Relaxed point defects in Ba3ZnO4 (Pnma)

Each is one defect in a periodic cell, named by the atoms that it adds and removes. Nearby atoms may have rearranged, and its site needn't be the most stable one. Unless it was free, the lattice is the bulk crystal's, which may come from another functional.

La in place of one Ba atom (Ba23LaO32Zn8, charge +1), relaxed in r2SCAN:
64
Lattice="7.8022 0 7.8722 -7.8022 0 7.8722 7.8022 -9.2713 0" pbc="T T T"
Ba 5.376 -6.949 0.588
Ba 0.195 -0.372 1.728
O 2.233 -2.316 1.896
Ba 4.062 -4.231 2.139
O 3.866 -6.992 3.174
O 6.27 -8.834 3.724
O 6.284 -5.094 3.705
Zn 2.092 -2.331 3.907
Zn 5.712 -6.962 3.96
O 1.546 -4.232 4.118
O 1.5 -0.477 4.178
Ba 6.36 -2.451 4.525
Ba -1.443 -2.272 4.496
O 3.891 -2.313 4.786
Ba 3.705 -8.845 5.66
Ba 11.539 -8.848 5.673
Ba 3.756 -5.023 5.678
O 1.339 -7.157 5.841
O 9.484 -6.977 5.858
O 5.574 -6.94 5.97
Ba 7.628 -8.877 6.128
Ba 7.656 -5.092 6.118
Ba -0.193 -5.013 6.101
O -0.001 -2.307 7.035
O 7.801 -2.074 6.951
Ba 2.439 -2.297 7.27
O -2.385 -4.185 7.646
O 5.442 -4.079 7.557
O -2.424 -0.454 7.629
O 5.576 -0.3 7.585
Zn 1.749 -6.989 7.835
Zn 6.017 -2.222 7.836
Zn 9.62 -6.982 7.86
Zn -1.804 -2.309 7.892
O 2.415 -5.141 8.002
O 2.422 -8.807 8.088
O 10.239 -8.841 8.093
O 10.159 -5.091 8.085
Ba 5.331 -6.994 8.449
O 7.808 -6.996 8.732
O 0.015 -6.929 8.806
Ba 0.183 -4.237 9.62
Ba 7.961 -4.17 9.59
Ba 0.206 -0.423 9.696
O 2.241 -2.296 9.81
O 6.115 -2.279 9.843
O -1.651 -2.292 9.897
Ba 4.098 -4.213 10.001
Ba 4.113 -0.403 10.022
Ba -3.719 -0.445 10.056
O 3.958 -7.014 10.994
Ba 1.482 -6.963 11.224
Ba 9.212 -6.826 11.182
O 6.309 -5.069 11.533
O 6.385 -8.827 11.75
Zn 5.744 -6.925 11.833
Zn 2.091 -2.374 11.81
O 1.537 -4.251 12.028
O 1.304 -0.615 12.266
O 3.9 -2.293 12.635
Ba 3.739 -5.053 13.582
La 7.56 -8.891 13.83
O 5.706 -6.979 13.837
Ba 2.457 -2.256 15.118

La in place of one Ba atom (Ba23LaO32Zn8, charge -1), loosely relaxed in r2SCAN:
64
Lattice="7.8022 0 7.8722 -7.8022 0 7.8722 7.8022 -9.2713 0" pbc="T T T"
Ba 5.419 -6.896 0.551
Ba 0.233 -0.417 1.587
O 2.17 -2.377 1.836
Ba 4.076 -4.286 2.188
O 4.02 -6.987 2.948
O 6.435 -8.829 3.627
O 6.382 -5.242 3.704
Zn 5.734 -7.059 3.943
Zn 2.033 -2.428 3.867
O 1.472 -4.324 4.056
O 1.613 -0.532 4.158
Ba -1.519 -2.129 4.548
Ba 6.388 -2.7 4.695
O 3.824 -2.566 4.702
Ba 11.647 -8.872 5.648
Ba 3.696 -5.078 5.686
O 9.607 -7.011 5.769
Ba 3.566 -8.909 5.929
O 1.51 -7.084 5.867
O 5.437 -7.053 5.947
Ba -0.205 -4.988 6.071
Ba 7.646 -8.878 6.168
Ba 7.59 -5.339 6.177
O -0.038 -2.299 6.986
O 7.841 -1.719 6.961
Ba 2.408 -2.246 7.268
O 5.492 -3.95 7.408
O -2.512 -4.197 7.606
O 5.495 -0.226 7.678
Zn 9.65 -7.044 7.793
Zn 6.049 -2.12 7.822
O -2.391 -0.507 7.771
Zn 1.752 -6.849 7.85
Zn -1.811 -2.398 7.918
O 2.4 -4.97 7.975
O 10.144 -8.912 8.119
O 10.047 -5.181 8.217
O 7.707 -7.108 8.275
O 2.654 -8.449 8.502
Ba 5.167 -7.145 8.533
O 0.04 -6.822 8.795
Ba 0.013 -0.378 9.737
Ba 0.271 -4.257 9.792
Ba 7.792 -4.329 9.758
O 2.235 -2.318 9.847
O 6.147 -2.274 9.807
Ba 4.151 -4.116 9.899
O -1.606 -2.462 9.918
Ba 4.097 -0.344 10.058
Ba -3.671 -0.646 10.194
Ba 1.556 -7.214 11.143
Ba 9.377 -6.951 11.109
O 4.007 -6.739 11.079
Zn 6.027 -6.691 11.606
Zn 2.048 -2.159 11.838
O 5.932 -4.542 11.861
O 1.402 -0.263 11.99
O -1.763 -0.274 12.111
O 1.35 -3.89 12.41
O 3.803 -2.058 12.738
Ba 3.82 -5.112 13.343
La 7.452 -8.786 13.644
O 5.761 -6.998 13.75
Ba 2.364 -2.695 15.063

La in place of one Ba atom (Ba23LaO32Zn8, atomic moments summing to 0.5 μB), loosely relaxed in r2SCAN:
64
Lattice="7.8022 0 7.8722 -7.8022 0 7.8722 7.8022 -9.2713 0" pbc="T T T"
Ba 5.532 -6.976 0.616
Ba 0.169 -0.452 1.71
O 2.294 -2.27 1.906
Ba 4.066 -4.244 2.14
O 3.944 -6.839 3.068
O 6.235 -8.773 3.78
O 6.219 -4.966 3.84
Zn 2.075 -2.248 3.906
Zn 5.727 -6.88 3.994
O 1.485 -4.124 4.082
O 1.513 -0.363 4.119
Ba 6.22 -2.342 4.558
Ba -1.588 -2.076 4.599
O 3.78 -2.291 4.924
Ba 11.586 -8.924 5.749
Ba 3.687 -8.686 5.713
Ba 3.703 -4.985 5.678
O 9.479 -7.04 5.787
O 1.533 -6.857 5.879
Ba -0.225 -4.971 5.926
O 5.59 -6.901 6.027
Ba 7.734 -5.01 6.037
Ba 7.588 -8.823 6.221
O -0.025 -2.328 6.98
Ba -5.233 -2.274 7.246
O 7.852 -2.28 7.236
Ba 2.408 -2.357 7.349
O -2.637 -0.797 7.331
O 5.453 -4.128 7.612
O -2.308 -4.358 7.709
O 5.513 -0.376 7.69
Zn 9.622 -6.992 7.829
Zn 1.763 -6.867 7.892
Zn -1.791 -2.461 7.887
Zn 5.972 -2.272 7.948
O 10.161 -5.113 8.031
O 10.19 -8.849 8.076
O 2.374 -8.741 8.063
O 2.427 -5.031 8.084
Ba 5.345 -6.621 8.526
O 7.78 -7.04 8.594
O 0.177 -6.962 9.142
Ba 7.964 -4.11 9.566
Ba 0.182 -4.252 9.708
Ba 0.152 -0.418 9.674
O -1.726 -2.309 9.882
O 2.125 -2.289 9.871
Ba -3.664 -0.406 9.875
O 6.038 -2.298 9.979
Ba 4.002 -0.322 10.059
Ba 3.939 -4.163 10.232
O 3.871 -7.178 11.027
Ba 9.229 -6.833 11.141
La 1.607 -7.161 11.28
O 6.34 -5.323 11.313
O 6.281 -8.964 11.647
O 1.749 -4.991 11.668
Zn 5.736 -7.089 11.822
O 1.775 -0.052 11.808
Zn 1.947 -2.078 11.852
O 3.755 -2.497 12.573
Ba 3.732 -5.163 13.605
O 5.645 -6.974 13.823
Ba 7.717 -8.919 13.895

One O vacancy (Ba24O31Zn8, charge +2), relaxed in r2SCAN:
63
Lattice="7.8022 0 7.8722 -7.8022 0 7.8722 7.8022 -9.2713 0" pbc="T T T"
Ba 5.453 -6.916 0.624
O 2.206 -2.218 1.889
Ba 0.116 -0.476 1.859
Ba 4.075 -4.21 2.198
O 3.917 -6.942 3.062
O 6.222 -8.864 3.74
O 6.318 -5.119 3.666
Zn 2.087 -2.329 3.905
Zn 5.72 -6.959 3.96
O 1.538 -4.209 4.177
O 1.47 -0.495 4.249
Ba -1.464 -2.256 4.508
Ba 6.411 -2.363 4.55
O 3.936 -2.328 4.678
Ba 3.813 -8.933 5.472
Ba 11.548 -8.865 5.74
Ba 3.816 -5.03 5.696
O 9.502 -6.953 5.869
O 1.87 -7.13 5.994
O 5.608 -6.993 5.974
Ba -0.259 -4.977 6.015
Ba 7.679 -8.838 6.129
Ba 7.668 -5.058 6.135
O -0.146 -2.17 7.035
O 7.829 -2.252 7.057
Ba 2.348 -2.284 7.211
O 5.404 -0.462 7.625
O -2.316 -4.246 7.701
O 5.468 -4.222 7.653
O -3.054 -0.665 7.687
Zn 1.702 -6.615 7.802
Zn 9.654 -6.941 7.888
Zn -1.913 -2.294 7.916
Zn 6.008 -2.327 7.87
O 2.308 -4.857 8.01
O 10.179 -8.822 8.064
O 10.204 -5.062 8.082
Ba 5.402 -6.898 8.48
O 0.212 -7.249 8.747
O 7.837 -6.952 8.747
Ba 7.986 -4.213 9.624
Ba 0.159 -4.129 9.63
Ba 0.23 -0.377 9.686
O 2.196 -2.291 9.753
O 6.117 -2.319 9.878
O -1.644 -2.246 9.905
Ba 4.054 -0.415 9.931
Ba 4.081 -4.167 10.046
Ba -3.644 -0.46 10.24
O 3.899 -6.975 10.882
Ba 1.428 -6.882 11.271
Ba 9.275 -6.922 11.287
O 6.313 -8.817 11.626
O 6.298 -5.105 11.564
Zn 5.702 -6.964 11.81
Zn 2.091 -2.32 11.773
O 1.485 -4.18 12.028
O 1.517 -0.454 12.038
O 3.905 -2.397 12.57
Ba 3.755 -5.079 13.541
O 5.607 -6.94 13.842
Ba 7.595 -8.892 13.969
Ba 2.527 -2.465 15.126

One O vacancy (Ba24O31Zn8, charge +1, atomic moments summing to 0.4 μB), relaxed in r2SCAN:
63
Lattice="7.8022 0 7.8722 -7.8022 0 7.8722 7.8022 -9.2713 0" pbc="T T T"
Ba 5.374 -6.893 0.613
Ba 0.111 -0.424 1.829
O 2.23 -2.2 1.874
Ba 4.078 -4.194 2.223
O 3.895 -6.939 3.116
O 6.237 -8.845 3.741
O 6.294 -5.099 3.702
Zn 2.094 -2.302 3.893
Zn 5.712 -6.953 3.966
O 1.552 -4.181 4.152
O 1.465 -0.469 4.211
Ba -1.442 -2.313 4.531
Ba 6.406 -2.33 4.54
O 3.932 -2.299 4.684
Ba 3.757 -8.884 5.533
Ba 11.53 -8.856 5.714
Ba 3.757 -5.051 5.702
O 1.723 -7.035 5.913
O 9.471 -6.952 5.858
O 5.587 -6.984 5.988
Ba 7.638 -8.847 6.126
Ba -0.158 -5.053 6.109
Ba 7.649 -5.05 6.117
O 7.836 -2.284 7.064
O -0.088 -2.194 7.057
Ba 2.399 -2.312 7.234
O -2.93 -0.703 7.619
O 5.39 -0.489 7.612
O -2.324 -4.259 7.701
O 5.447 -4.221 7.675
Zn 1.861 -6.862 7.88
Zn 9.641 -6.94 7.868
Zn -1.874 -2.336 7.909
Zn 6.011 -2.334 7.877
O 2.272 -4.931 7.988
O 10.211 -8.803 8.09
O 10.211 -5.066 8.087
Ba 5.386 -6.853 8.498
O 0.07 -7.068 8.685
O 7.83 -6.966 8.717
Ba 0.164 -4.187 9.62
Ba 8.001 -4.192 9.616
Ba 0.237 -0.404 9.664
O 2.218 -2.298 9.761
O -1.646 -2.265 9.905
O 6.142 -2.309 9.889
Ba 4.083 -0.417 9.972
Ba 4.065 -4.176 10.056
Ba -3.646 -0.413 10.153
O 3.908 -6.916 11.02
Ba 1.438 -6.912 11.232
Ba 9.235 -6.914 11.25
O 6.313 -8.809 11.592
O 6.337 -5.093 11.566
Zn 5.735 -6.946 11.826
Zn 2.086 -2.326 11.778
O 1.497 -4.193 12.019
O 1.5 -0.472 12.047
O 3.91 -2.395 12.56
Ba 3.755 -5.1 13.52
O 5.605 -6.955 13.843
Ba 7.583 -8.861 13.978
Ba 2.545 -2.457 15.119

One Ba vacancy (Ba23O32Zn8, charge -2), relaxed in r2SCAN:
63
Lattice="7.8022 0 7.8722 -7.8022 0 7.8722 7.8022 -9.2713 0" pbc="T T T"
O 2.276 -2.272 1.917
Ba 0.369 -0.108 2.062
Ba 4.134 -4.213 2.185
O 3.911 -6.954 2.989
O 6.192 -8.843 3.787
O 6.2 -5.076 3.773
Zn 5.681 -6.958 3.933
Zn 2.12 -2.454 3.913
O 1.573 -4.319 4.09
O 1.306 -0.797 4.45
Ba -1.377 -2.331 4.552
Ba 6.431 -2.29 4.555
O 3.939 -2.373 4.71
Ba 11.373 -8.79 5.499
Ba 3.714 -8.874 5.709
Ba 3.714 -5.032 5.709
O 1.702 -6.953 5.847
O 9.459 -6.949 5.849
O 5.477 -6.952 5.954
Ba 7.604 -8.792 6.093
Ba 7.602 -5.118 6.084
Ba -0.197 -5.074 6.182
O 0.016 -2.389 7.018
O 7.813 -2.246 7.019
Ba 2.466 -2.23 7.259
O -2.518 -4.174 7.543
O 5.259 -0.488 7.516
O 5.467 -4.154 7.734
O -2.343 -0.496 7.723
Zn 9.589 -6.951 7.84
Zn 1.832 -6.949 7.88
Zn -1.737 -2.411 7.923
Zn 6.059 -2.235 7.922
O 2.437 -8.808 8.086
O 10.166 -8.826 8.075
O 2.429 -5.086 8.076
O 10.17 -5.079 8.077
Ba 13.005 -6.927 8.342
O -0.1 -6.957 8.464
Ba 5.331 -6.948 8.474
O 7.787 -6.956 8.707
Ba 7.998 -4.168 9.587
Ba 0.201 -0.466 9.589
O 2.283 -2.357 9.794
Ba 0.365 -4.517 9.925
O -1.515 -2.462 9.907
O 6.285 -2.164 9.904
Ba 4.128 -4.227 10.002
Ba -3.673 -0.41 10
Ba 4.137 -0.41 10.037
O 3.954 -6.948 10.88
Ba 9.229 -6.953 11.207
O 6.327 -8.836 11.553
O 6.331 -5.066 11.553
Zn 5.71 -6.952 11.772
Zn 2.121 -2.178 11.793
O 1.57 -0.315 11.967
O 1.296 -3.834 12.319
O 3.935 -2.275 12.598
Ba 3.568 -5.114 13.366
O 5.494 -6.953 13.759
Ba 7.597 -8.826 14.065
Ba 2.463 -2.404 15.132

One Zn vacancy (Ba24O32Zn7, charge -2), loosely relaxed in r2SCAN:
63
Lattice="7.8022 0 7.8722 -7.8022 0 7.8722 7.8022 -9.2713 0" pbc="T T T"
Ba 5.204 -6.649 0.6
Ba 0.212 -0.551 1.919
O 2.218 -2.449 1.973
Ba 4.186 -4.137 2.453
O 3.915 -7.055 3.055
O 6.502 -5.401 3.464
O 6.216 -9.023 3.866
Zn 5.681 -7.108 3.938
Zn 2.113 -2.347 3.959
O 1.56 -0.47 4.205
O 1.421 -4.125 4.316
Ba -1.423 -2.45 4.585
O 4 -2.398 4.613
Ba 11.483 -8.726 5.635
O 1.777 -6.943 5.737
Ba 3.698 -8.939 5.755
O 9.383 -6.863 5.76
Ba 3.63 -5.114 5.863
Ba 7.495 -5.017 5.921
O 5.517 -6.973 5.951
Ba 7.6 -8.828 6.087
Ba 0.011 -5.083 6.282
O 7.785 -2.496 7.012
O 0.004 -2.144 7.126
Ba 2.54 -2.17 7.184
O 5.193 -0.823 7.315
O -2.356 -4.087 7.643
O -2.34 -0.366 7.746
Zn 9.597 -6.872 7.783
O 5.487 -4.402 7.791
Zn 6.006 -2.494 7.865
Zn -1.822 -2.246 7.937
O 10.275 -8.69 8.042
O 2.229 -4.595 7.965
O -5.502 -0.065 7.995
O 10.347 -5.141 8.189
Ba 5.37 -6.991 8.53
O 7.817 -6.934 8.66
O -0.256 -7.309 8.849
Ba 0.199 -0.382 9.481
Ba 0.218 -4.032 9.616
Ba 7.986 -4.31 9.652
O 2.326 -2.128 9.777
O 6.139 -2.349 9.879
Ba 4.228 -0.388 9.885
Ba 4.007 -4.181 9.982
O -1.67 -2.275 9.991
Ba -3.827 -0.426 9.993
Ba 1.291 -6.856 11.011
O 3.82 -6.848 11.016
Ba 9.242 -7.11 11.214
O 6.265 -8.636 11.269
O 6.223 -5.016 11.623
Zn 5.721 -6.883 11.839
Zn 2.119 -2.228 11.775
O 1.541 -4.125 11.927
O 1.333 -0.479 12.104
Ba -1.321 -1.713 12.525
O 3.893 -2.348 12.684
Ba 3.702 -5.071 13.43
O 5.607 -6.965 13.852
Ba 7.957 -8.64 14.525
Ba 2.463 -2.521 15.178

One interstitial O atom (Ba24O33Zn8, charge -2), loosely relaxed in r2SCAN:
65
Lattice="7.8022 0 7.8722 -7.8022 0 7.8722 7.8022 -9.2713 0" pbc="T T T"
Ba 5.37 -6.86 0.677
Ba 0.168 -0.507 1.755
O 2.211 -2.358 1.919
Ba 4.1 -4.171 2.242
O 3.861 -7.054 3.096
O 6.354 -5.299 3.486
O 6.259 -8.934 3.699
Zn 5.651 -7.071 3.924
Zn 2.094 -2.332 3.908
O 1.476 -4.195 4.149
O 1.528 -0.458 4.148
Ba -1.516 -2.447 4.49
O 3.894 -2.383 4.769
Ba 3.66 -8.922 5.736
Ba 11.514 -8.798 5.724
Ba 3.678 -5.05 5.718
O 1.77 -6.955 5.943
O 5.557 -6.975 5.899
O 9.235 -6.917 5.95
Ba 7.498 -5.01 5.902
Ba 7.58 -8.917 6.026
Ba -0.139 -5.012 6.179
O 7.687 -2.517 6.944
O -0.077 -2.198 6.986
Ba 2.419 -2.238 7.22
O 5.396 -0.556 7.607
O 5.334 -4.305 7.702
O -2.347 -4.157 7.703
O -2.414 -0.388 7.694
O 2.022 -4.684 7.759
O -5.757 -0.098 7.754
Zn 9.575 -6.97 7.904
Zn 1.867 -6.808 7.915
Zn 5.94 -2.431 7.88
Zn -1.849 -2.263 7.909
O 10.196 -8.832 8.095
O 10.322 -5.196 8.235
Ba 5.532 -6.963 8.379
O 0.036 -7.017 8.692
O 7.931 -6.983 8.996
O 3.187 -6.999 9.252
Ba 7.976 -4.289 9.619
Ba 0.161 -4.15 9.601
Ba 0.175 -0.387 9.598
O 2.264 -2.315 9.776
O 6.127 -2.376 9.873
O -1.673 -2.297 9.914
Ba -3.928 -0.252 9.913
Ba 3.914 -4.426 9.999
Ba 4.095 -0.46 9.996
Ba 1.39 -6.954 11.223
Ba 9.237 -6.985 11.314
O 6.196 -8.79 11.521
O 6.238 -5.094 11.537
Zn 2.089 -2.317 11.766
O 3.774 -6.895 11.871
Zn 5.729 -6.943 11.955
O 1.488 -4.181 11.996
O 1.411 -0.484 12.024
Ba -1.472 -2.006 12.391
O 3.854 -2.342 12.688
Ba 3.698 -5.104 13.632
O 5.765 -6.949 13.983
Ba 7.708 -8.84 14.177
Ba 2.357 -2.483 15.103

One interstitial O atom (Ba24O33Zn8, charge -1, atomic moments summing to 0.9 μB), loosely relaxed in r2SCAN:
65
Lattice="7.8022 0 7.8722 -7.8022 0 7.8722 7.8022 -9.2713 0" pbc="T T T"
Ba 5.34 -6.821 0.677
Ba 0.149 -0.473 1.781
O 2.212 -2.313 1.912
Ba 4.091 -4.15 2.24
O 3.863 -7.048 3.122
Ba 9.055 -6.937 3.371
O 6.384 -5.319 3.478
O 6.256 -8.94 3.718
Zn 5.666 -7.072 3.935
Zn 2.082 -2.332 3.912
O 1.477 -4.194 4.152
O 1.498 -0.472 4.17
Ba -1.506 -2.445 4.498
O 3.896 -2.384 4.741
Ba 3.703 -8.923 5.664
Ba 11.481 -8.812 5.711
Ba 3.699 -5.065 5.699
O 1.769 -6.965 5.922
O 5.573 -6.977 5.919
O 9.295 -6.922 5.931
Ba 7.523 -5.01 5.946
Ba 7.59 -8.923 6.068
Ba -0.117 -5.04 6.188
O 7.736 -2.465 7.007
O -0.05 -2.236 7.035
Ba 2.45 -2.29 7.224
O 5.353 -0.591 7.542
O 5.363 -4.308 7.691
O -2.358 -4.164 7.688
O -2.446 -0.411 7.684
O 2.107 -9.133 7.811
O 2.107 -4.819 7.797
Zn 1.882 -6.967 7.923
Zn 9.573 -6.953 7.897
Zn 5.947 -2.431 7.882
Zn -1.849 -2.273 7.915
O 10.181 -8.826 8.079
O 10.288 -5.149 8.192
Ba 5.482 -6.968 8.389
O 0.002 -7.037 8.643
O 7.887 -6.973 8.932
O 3.116 -6.963 9.428
Ba 7.979 -4.277 9.617
Ba 0.173 -4.17 9.587
Ba 0.19 -0.403 9.606
O 2.27 -2.321 9.77
O 6.12 -2.368 9.877
O -1.68 -2.299 9.925
Ba 3.945 -4.396 10.015
Ba 4.106 -0.457 9.952
Ba -3.882 -0.262 9.989
Ba 9.217 -6.981 11.29
O 6.218 -8.79 11.538
O 6.25 -5.102 11.551
O 3.781 -6.925 11.668
Zn 2.093 -2.324 11.769
Zn 5.747 -6.943 11.927
O 1.481 -4.183 11.999
O 1.412 -0.5 12.048
Ba -1.465 -2.034 12.402
O 3.859 -2.359 12.691
Ba 3.682 -5.08 13.606
O 5.662 -6.95 13.941
Ba 7.668 -8.821 14.158
Ba 2.408 -2.378 15.125

One interstitial Ba atom (Ba25O32Zn8, charge +2), loosely relaxed in r2SCAN:
65
Lattice="7.8022 0 7.8722 -7.8022 0 7.8722 7.8022 -9.2713 0" pbc="T T T"
Ba 5.419 -7.063 0.66
Ba 0.3 -0.304 1.937
O 2.368 -2.197 2.019
Ba 4.035 -4.27 2.123
O 3.818 -6.81 3.235
O 6.273 -8.568 3.592
O 6.305 -4.941 3.701
Zn 5.669 -6.751 3.922
Zn 2.084 -2.396 3.977
O 1.493 -4.271 4.062
O 1.036 -0.793 4.44
Ba 6.13 -2.35 4.571
Ba -1.366 -2.163 4.625
O 3.62 -2.312 5.281
Ba 3.485 -5.158 5.462
Ba 3.617 -8.789 5.625
Ba 11.753 -8.785 5.584
O 9.425 -7.115 5.863
O 1.631 -6.917 5.854
O 5.407 -6.787 5.971
Ba -0.245 -5.125 6.025
Ba 7.138 -8.479 6.092
Ba 7.735 -4.952 6.061
O 8.004 -2.317 6.717
Ba 1.643 -1.148 6.906
O -0.111 -2.705 7.135
Ba -5.18 -2.264 7.275
O -2.535 -0.733 7.341
O 5.512 -0.646 7.501
O -2.486 -4.354 7.753
O 5.94 -4.218 7.838
Ba 3.86 -3.005 7.801
Zn 1.873 -6.978 7.874
Zn 9.562 -6.981 7.864
Zn -1.896 -2.479 7.905
O 2.347 -8.898 7.987
Zn 6.556 -2.217 7.953
O 10.018 -5.05 8.059
O 10.721 -8.461 8.254
O 2.864 -5.339 8.303
Ba 5.3 -6.611 8.544
O 7.768 -7.33 8.623
O 0.12 -6.894 8.765
Ba 0.238 -4.173 9.5
Ba 8.049 -4.205 9.653
O 2.233 -2.275 9.668
Ba 0.06 -0.478 9.82
Ba -3.649 -0.329 9.81
O -1.79 -2.294 9.901
O 6.268 -2.223 9.92
Ba 4.105 -0.375 10.142
Ba 4.146 -4.323 10.669
O 3.915 -7.072 11.122
Ba 9.154 -6.992 11.118
Ba 1.446 -6.79 11.234
O 6.473 -5.345 11.393
O 6.224 -8.982 11.699
Zn 2.074 -2.319 11.746
Zn 5.779 -7.074 11.837
O 1.683 -4.26 11.925
O 1.574 -0.436 11.961
O 3.906 -2.403 12.562
Ba 3.669 -5.193 13.823
O 5.655 -6.956 13.86
Ba 7.719 -8.916 14.017

One interstitial Zn atom (Ba24O32Zn9, charge +2), relaxed in r2SCAN:
65
Lattice="7.8022 0 7.8722 -7.8022 0 7.8722 7.8022 -9.2713 0" pbc="T T T"
O 2.243 -2.341 1.948
Ba 0.295 -0.367 1.925
Ba 4.105 -4.344 2.193
O 3.855 -7.014 3.093
Ba 8.546 -6.52 3.65
O 6.3 -8.812 3.833
O 6.275 -5.21 3.778
Zn 2.127 -2.445 3.964
Zn 5.555 -7.017 4.052
O 1.574 -4.326 4.138
O 1.374 -0.715 4.416
Ba 6.499 -2.756 4.517
O 3.991 -2.355 4.613
Ba -1.46 -2.198 4.562
Ba 11.376 -8.684 5.507
Ba 3.654 -8.898 5.735
O 1.454 -7.092 5.809
Ba 3.662 -5.12 5.794
O 9.423 -6.94 5.891
Ba -0.272 -5.013 5.95
O 5.513 -6.972 6.067
Ba 7.673 -8.927 6.197
Ba 7.56 -5.029 6.534
O 7.845 -2.209 7.058
O 0.143 -2.45 7.182
Ba 2.725 -2.079 7.173
O 5.225 -3.863 7.463
O -2.361 -4.249 7.596
O -2.394 -0.587 7.6
O 5.285 -0.36 7.558
Zn 1.413 -7.101 7.667
Zn 9.698 -6.905 7.863
Zn -1.772 -2.412 7.867
Zn 6.058 -2.124 7.881
O 10.185 -5.004 8.032
O 10.182 -8.783 8.081
O 2.63 -5.566 8.34
O 2.595 -8.613 8.427
Ba 13.129 -6.998 8.352
Ba 5.566 -7.317 8.531
O 7.885 -6.769 8.67
O -0.028 -6.977 8.897
Ba 0.322 -4.146 9.329
Zn 2.889 -7.073 9.53
Ba 0.303 -0.536 9.58
O 2.339 -2.398 9.723
Ba 8.052 -4.129 9.763
Ba 4.269 -4.12 9.92
O -1.576 -2.408 9.897
O 6.215 -2.212 9.894
Ba 4.11 -0.377 10.084
Ba -3.541 -0.712 10.18
Ba 9.176 -7.028 11.145
O 6.352 -8.519 11.162
O 3.675 -6.848 11.174
O 6.209 -4.958 11.571
Zn 5.694 -6.817 11.75
Zn 2.102 -2.323 11.761
O 1.508 -0.449 11.918
O 1.277 -4.044 12.17
O 3.876 -2.271 12.644
Ba 3.667 -4.981 13.449
Ba 7.386 -9 13.684
O 5.551 -6.943 13.713
Ba 2.484 -2.398 15.194

O in place of one Ba atom (Ba23O33Zn8, charge -2), loosely relaxed in r2SCAN:
64
Lattice="7.8022 0 7.8722 -7.8022 0 7.8722 7.8022 -9.2713 0" pbc="T T T"
O 2.145 -2.298 1.939
Ba 8.289 -9.256 2.215
Ba 4.08 -4.28 2.245
O 3.894 -6.98 3.027
O 6.195 -5.086 3.806
O 6.198 -8.803 3.866
Zn 2.072 -2.487 3.933
Zn 5.645 -6.935 4.008
O 1.541 -4.369 4.078
O 3.934 -2.429 4.601
Ba 6.431 -2.328 4.553
Ba -1.358 -2.244 4.595
O 1.264 -0.881 4.644
Ba 11.302 -8.647 5.228
Ba 3.68 -8.883 5.644
O 1.649 -6.951 5.845
Ba 3.658 -5.023 5.805
O 9.438 -6.923 5.853
O 5.407 -6.939 6.055
Ba 7.552 -5.107 6.134
Ba 7.533 -8.744 6.202
Ba -0.188 -5.069 6.185
O 7.739 -2.283 6.964
O 0.075 -2.514 7.076
Ba 2.538 -1.988 7.173
O 5.139 -0.524 7.442
O -2.399 -0.681 7.53
O -2.511 -4.285 7.602
O 5.436 -4.106 7.768
O 2.256 -9.002 7.908
Zn 1.801 -7.063 7.907
Zn 9.532 -6.925 7.852
Zn -1.695 -2.535 7.912
Zn 6.038 -2.187 7.935
O 10.129 -5.078 8.133
O 10.115 -8.768 8.156
O 2.58 -5.309 8.227
Ba 12.958 -6.944 8.298
O -0.135 -7.011 8.477
Ba 5.161 -6.918 8.589
O 7.679 -6.934 8.65
Ba 7.946 -4.142 9.604
Ba 0.179 -0.47 9.589
O 2.247 -2.289 9.749
Ba -3.604 -0.692 9.825
Ba 0.392 -4.556 9.921
O -1.508 -2.489 9.9
O 6.303 -2.078 9.919
Ba 4.122 -4.041 10.018
Ba 4.164 -0.382 10.044
O 3.104 -7.682 10.483
Ba 9.214 -6.956 11.19
O 3.815 -6.563 11.163
O 6.103 -8.693 11.294
O 6.242 -5.003 11.556
Zn 5.808 -6.869 11.807
Zn 2.07 -2.156 11.76
O 1.385 -0.338 11.993
O 1.278 -3.813 12.334
O 3.913 -2.228 12.497
Ba 3.547 -5.021 13.448
O 5.542 -6.955 13.745
Ba 7.574 -8.853 14.128
Ba 2.362 -2.346 15.122

O in place of one Ba atom (Ba23O33Zn8, charge -4), loosely relaxed in r2SCAN:
64
Lattice="7.8022 0 7.8722 -7.8022 0 7.8722 7.8022 -9.2713 0" pbc="T T T"
O 2.349 -2.269 1.926
Ba 8.084 -9.086 2.218
Ba 4.172 -4.177 2.153
O 4.058 -6.951 2.93
O 7.686 -6.954 3.595
Zn 5.789 -6.955 3.912
Zn 2.148 -2.43 3.912
O 5.896 -9.184 4.031
O 5.9 -4.721 4.033
O 1.63 -4.31 4.062
O 1.327 -0.78 4.44
Ba -1.384 -2.337 4.567
Ba 6.422 -2.297 4.568
O 3.904 -2.249 4.827
Ba 11.433 -8.823 5.519
Ba 3.801 -8.914 5.678
Ba 3.802 -4.992 5.67
O 1.776 -6.955 5.771
O 9.682 -6.956 5.937
Ba 7.655 -8.693 5.974
O 5.484 -6.955 5.954
Ba 7.654 -5.219 5.973
Ba -0.154 -5.08 6.147
O 0.012 -2.366 6.969
O 7.82 -2.264 6.977
Ba 2.434 -2.276 7.274
O -2.456 -4.201 7.522
O 5.348 -0.435 7.522
O 5.493 -4.163 7.749
O -2.32 -0.48 7.746
Zn 1.869 -6.947 7.8
Zn 9.644 -6.955 7.88
Zn -1.709 -2.415 7.92
Zn 6.099 -2.22 7.922
O 2.408 -8.803 8.103
O 10.199 -8.844 8.128
O 2.4 -5.085 8.09
O 10.197 -5.066 8.128
O -0.116 -6.95 8.197
Ba 13.003 -6.949 8.282
Ba 5.399 -6.951 8.446
O 7.837 -6.958 8.718
Ba 8.02 -4.134 9.582
Ba 0.217 -0.499 9.58
O 2.345 -2.372 9.802
O -1.534 -2.441 9.89
O 6.259 -2.198 9.891
Ba 4.126 -4.267 9.99
Ba 4.168 -0.457 10.022
Ba -3.683 -0.366 9.991
Ba 0.283 -4.814 10.097
O 3.991 -6.947 10.825
Ba 9.353 -6.952 11.15
O 6.378 -8.812 11.481
O 6.389 -5.102 11.479
Zn 5.75 -6.956 11.724
Zn 2.147 -2.204 11.786
O 1.633 -0.323 11.931
O 1.319 -3.847 12.323
O 3.903 -2.393 12.698
Ba 3.628 -5.095 13.378
O 5.537 -6.954 13.702
Ba 7.65 -8.826 14.023
Ba 2.443 -2.373 15.141
